Relaxed structures from a DFT study of the Al adatom on Al-terminated CsCl-type ScAl(100)

They can include metastable forms and reference structures, such as a clean host or a free molecule. Learned potentials proposed many of the starting structures, and made any amorphous part.

The clean face (4 Al and 3 Sc atoms), relaxed in r2SCAN with the first 3 atoms held:
7
Lattice="3.3703 0 0 0 3.3703 0 0 0 25" pbc="T T F"
Al 0 0 6.5
Sc 1.685 1.685 8.185
Al 0 0 9.87
Sc 1.685 1.685 11.6
Al 0 0 13.323
Sc 1.685 1.685 15.035
Al 0 0 16.564

A slab (36 Al and 27 Sc atoms), relaxed in r2SCAN with the first 27 atoms held:
63
Lattice="10.111 0 0 0 10.111 0 0 0 25" pbc="T T F"
Al 0 0 6.5
Al 3.37 0 6.5
Al 6.741 0 6.5
Al 0 3.37 6.5
Al 3.37 3.37 6.5
Al 6.741 3.37 6.5
Al 0 6.741 6.5
Al 3.37 6.741 6.5
Al 6.741 6.741 6.5
Sc 1.685 1.685 8.185
Sc 5.056 1.685 8.185
Sc 8.426 1.685 8.185
Sc 1.685 5.056 8.185
Sc 5.056 5.056 8.185
Sc 8.426 5.056 8.185
Sc 1.685 8.426 8.185
Sc 5.056 8.426 8.185
Sc 8.426 8.426 8.185
Al 0 0 9.87
Al 3.37 0 9.87
Al 6.741 0 9.87
Al 0 3.37 9.87
Al 3.37 3.37 9.87
Al 6.741 3.37 9.87
Al 0 6.741 9.87
Al 3.37 6.741 9.87
Al 6.741 6.741 9.87
Sc 1.685 1.685 11.599
Sc 5.056 1.685 11.599
Sc 8.426 1.685 11.599
Sc 1.685 5.056 11.599
Sc 5.056 5.056 11.599
Sc 8.426 5.056 11.599
Sc 1.685 8.426 11.599
Sc 5.056 8.426 11.599
Sc 8.426 8.426 11.599
Al 0 0 13.322
Al 3.37 0 13.322
Al 6.741 0 13.322
Al 0 3.37 13.322
Al 3.37 3.37 13.322
Al 6.741 3.37 13.322
Al 0 6.741 13.322
Al 3.37 6.741 13.322
Al 6.741 6.741 13.322
Sc 1.685 1.685 15.034
Sc 5.056 1.685 15.034
Sc 8.426 1.685 15.034
Sc 1.685 5.056 15.034
Sc 5.056 5.056 15.034
Sc 8.426 5.056 15.034
Sc 1.685 8.426 15.034
Sc 5.056 8.426 15.034
Sc 8.426 8.426 15.034
Al 0 0 16.561
Al 3.37 0 16.561
Al 6.741 0 16.561
Al 0 3.37 16.561
Al 3.37 3.37 16.561
Al 6.741 3.37 16.561
Al 0 6.741 16.561
Al 3.37 6.741 16.561
Al 6.741 6.741 16.561

A slab (37 Al and 27 Sc atoms), relaxed in r2SCAN with the first 27 atoms held:
64
Lattice="10.111 0 0 0 10.111 0 0 0 25" pbc="T T F"
Al 0 0 6.5
Al 3.37 0 6.5
Al 6.741 0 6.5
Al 0 3.37 6.5
Al 3.37 3.37 6.5
Al 6.741 3.37 6.5
Al 0 6.741 6.5
Al 3.37 6.741 6.5
Al 6.741 6.741 6.5
Sc 1.685 1.685 8.185
Sc 5.056 1.685 8.185
Sc 8.426 1.685 8.185
Sc 1.685 5.056 8.185
Sc 5.056 5.056 8.185
Sc 8.426 5.056 8.185
Sc 1.685 8.426 8.185
Sc 5.056 8.426 8.185
Sc 8.426 8.426 8.185
Al 0 0 9.87
Al 3.37 0 9.87
Al 6.741 0 9.87
Al 0 3.37 9.87
Al 3.37 3.37 9.87
Al 6.741 3.37 9.87
Al 0 6.741 9.87
Al 3.37 6.741 9.87
Al 6.741 6.741 9.87
Sc 1.685 1.685 11.593
Sc 5.072 1.685 11.596
Sc 8.409 1.685 11.596
Sc 1.685 5.072 11.595
Sc 5.073 5.073 11.589
Sc 8.409 5.073 11.589
Sc 1.685 8.409 11.595
Sc 5.072 8.409 11.589
Sc 8.409 8.409 11.589
Al 3.409 3.409 13.269
Al 6.741 3.415 13.325
Al 10.073 3.409 13.269
Al 3.414 6.74 13.326
Al 10.067 6.74 13.326
Al 3.407 10.073 13.268
Al 6.741 10.065 13.325
Al 10.074 10.072 13.268
Al 6.741 6.743 13.385
Sc 1.685 1.685 14.836
Sc 5.059 1.685 14.983
Sc 8.422 1.684 14.983
Sc 1.685 5.056 14.986
Sc 1.685 8.421 14.985
Sc 5.036 5.037 15.095
Sc 8.445 5.036 15.095
Sc 5.035 8.446 15.097
Sc 8.447 8.446 15.097
Al 0.009 0.009 16.64
Al 3.361 0.01 16.637
Al 6.741 0.064 16.582
Al 6.74 3.307 16.58
Al 0.004 3.363 16.638
Al 3.367 3.363 16.64
Al 0.063 6.739 16.584
Al 3.307 6.739 16.584
Al 6.741 6.741 16.576
Al 1.685 1.691 17.978

A slab (37 Al and 27 Sc atoms), relaxed in r2SCAN with the first 27 atoms held:
64
Lattice="10.111 0 0 0 10.111 0 0 0 25" pbc="T T F"
Al 0 0 6.5
Al 3.37 0 6.5
Al 6.741 0 6.5
Al 0 3.37 6.5
Al 3.37 3.37 6.5
Al 6.741 3.37 6.5
Al 0 6.741 6.5
Al 3.37 6.741 6.5
Al 6.741 6.741 6.5
Sc 1.685 1.685 8.185
Sc 5.056 1.685 8.185
Sc 8.426 1.685 8.185
Sc 1.685 5.056 8.185
Sc 5.056 5.056 8.185
Sc 8.426 5.056 8.185
Sc 1.685 8.426 8.185
Sc 5.056 8.426 8.185
Sc 8.426 8.426 8.185
Al 0 0 9.87
Al 3.37 0 9.87
Al 6.741 0 9.87
Al 0 3.37 9.87
Al 3.37 3.37 9.87
Al 6.741 3.37 9.87
Al 0 6.741 9.87
Al 3.37 6.741 9.87
Al 6.741 6.741 9.87
Sc 1.69 1.69 11.585
Sc 5.053 1.672 11.612
Sc 8.432 1.679 11.583
Sc 1.672 5.052 11.612
Sc 5.056 5.056 11.608
Sc 8.439 5.058 11.612
Sc 1.679 8.432 11.583
Sc 5.059 8.439 11.612
Sc 8.421 8.421 11.585
Al 0 0 13.292
Al 6.802 0.034 13.331
Al 6.824 3.287 13.347
Al 10.077 3.309 13.331
Al 3.381 3.38 13.287
Al 6.73 6.73 13.289
Al 0.034 6.802 13.331
Al 3.287 6.825 13.347
Al 3.31 10.077 13.331
Sc 5.055 5.055 14.942
Sc 5.135 1.689 14.988
Sc 1.773 1.773 14.962
Sc 8.422 4.975 14.988
Sc 1.69 5.135 14.986
Sc 8.338 8.338 14.963
Sc 4.976 8.421 14.989
Sc 8.597 1.514 15.357
Sc 1.514 8.597 15.355
Al 3.42 3.419 16.506
Al 6.713 3.398 16.546
Al 3.396 6.713 16.545
Al 6.692 6.689 16.506
Al 3.473 0.143 16.624
Al 0.143 3.473 16.623
Al 9.969 6.637 16.623
Al 6.638 9.969 16.625
Al 0.873 0.873 17.367
Al 9.237 9.236 17.369

A slab (37 Al and 27 Sc atoms), relaxed in r2SCAN with the first 27 atoms held:
64
Lattice="10.111 0 0 0 10.111 0 0 0 25" pbc="T T F"
Al 0 0 6.5
Al 3.37 0 6.5
Al 6.741 0 6.5
Al 0 3.37 6.5
Al 3.37 3.37 6.5
Al 6.741 3.37 6.5
Al 0 6.741 6.5
Al 3.37 6.741 6.5
Al 6.741 6.741 6.5
Sc 1.685 1.685 8.185
Sc 5.056 1.685 8.185
Sc 8.426 1.685 8.185
Sc 1.685 5.056 8.185
Sc 5.056 5.056 8.185
Sc 8.426 5.056 8.185
Sc 1.685 8.426 8.185
Sc 5.056 8.426 8.185
Sc 8.426 8.426 8.185
Al 0 0 9.87
Al 3.37 0 9.87
Al 6.741 0 9.87
Al 0 3.37 9.87
Al 3.37 3.37 9.87
Al 6.741 3.37 9.87
Al 0 6.741 9.87
Al 3.37 6.741 9.87
Al 6.741 6.741 9.87
Sc 1.702 1.702 11.588
Sc 5.038 1.702 11.588
Sc 8.426 1.702 11.596
Sc 1.702 5.038 11.589
Sc 5.038 5.038 11.589
Sc 8.426 5.039 11.596
Sc 1.702 8.426 11.595
Sc 5.039 8.426 11.595
Sc 8.426 8.426 11.593
Al 0.039 0.038 13.269
Al 3.371 0.045 13.326
Al 6.702 0.038 13.269
Al 0.046 3.37 13.326
Al 6.695 3.37 13.326
Al 0.039 6.702 13.268
Al 3.37 6.696 13.326
Al 6.702 6.703 13.269
Al 3.371 3.37 13.386
Sc 8.426 8.426 14.835
Sc 8.426 1.688 14.983
Sc 8.426 5.052 14.982
Sc 1.688 8.425 14.984
Sc 5.052 8.426 14.984
Sc 1.665 1.665 15.097
Sc 5.076 1.665 15.098
Sc 1.665 5.076 15.096
Sc 5.076 5.076 15.097
Al 3.37 3.371 16.577
Al 6.806 3.371 16.583
Al 10.046 3.371 16.583
Al 6.75 6.747 16.637
Al 10.102 6.747 16.637
Al 3.37 6.804 16.584
Al 3.37 10.046 16.584
Al 6.748 10.104 16.638
Al 10.104 10.104 16.638
Al 8.426 8.426 17.979

A slab (37 Al and 27 Sc atoms), relaxed in r2SCAN with the first 27 atoms held:
64
Lattice="10.111 0 0 0 10.111 0 0 0 25" pbc="T T F"
Al 0 0 6.5
Al 3.37 0 6.5
Al 6.741 0 6.5
Al 0 3.37 6.5
Al 3.37 3.37 6.5
Al 6.741 3.37 6.5
Al 0 6.741 6.5
Al 3.37 6.741 6.5
Al 6.741 6.741 6.5
Sc 1.685 1.685 8.185
Sc 5.056 1.685 8.185
Sc 8.426 1.685 8.185
Sc 1.685 5.056 8.185
Sc 5.056 5.056 8.185
Sc 8.426 5.056 8.185
Sc 1.685 8.426 8.185
Sc 5.056 8.426 8.185
Sc 8.426 8.426 8.185
Al 0 0 9.87
Al 3.37 0 9.87
Al 6.741 0 9.87
Al 0 3.37 9.87
Al 3.37 3.37 9.87
Al 6.741 3.37 9.87
Al 0 6.741 9.87
Al 3.37 6.741 9.87
Al 6.741 6.741 9.87
Sc 1.702 1.702 11.589
Sc 5.038 1.702 11.589
Sc 8.426 1.702 11.595
Sc 1.702 5.038 11.589
Sc 5.038 5.038 11.589
Sc 8.426 5.039 11.595
Sc 1.702 8.426 11.595
Sc 5.039 8.426 11.595
Sc 8.426 8.426 11.593
Al 0.038 0.038 13.268
Al 3.37 0.044 13.326
Al 6.703 0.038 13.268
Al 0.045 3.37 13.325
Al 6.696 3.37 13.325
Al 0.039 6.702 13.268
Al 3.37 6.696 13.326
Al 6.702 6.702 13.268
Al 3.37 3.37 13.386
Sc 8.426 8.425 14.835
Sc 8.426 1.689 14.983
Sc 8.426 5.053 14.983
Sc 1.688 8.426 14.984
Sc 5.053 8.425 14.983
Sc 1.664 1.664 15.097
Sc 5.076 1.665 15.096
Sc 1.665 5.075 15.096
Sc 5.076 5.076 15.096
Al 3.371 3.37 16.575
Al 6.806 3.37 16.582
Al 10.046 3.371 16.583
Al 6.749 6.747 16.638
Al 10.104 6.747 16.638
Al 3.371 6.805 16.582
Al 3.372 10.046 16.583
Al 6.749 10.104 16.637
Al 10.102 10.103 16.639
Al 8.425 8.425 17.978
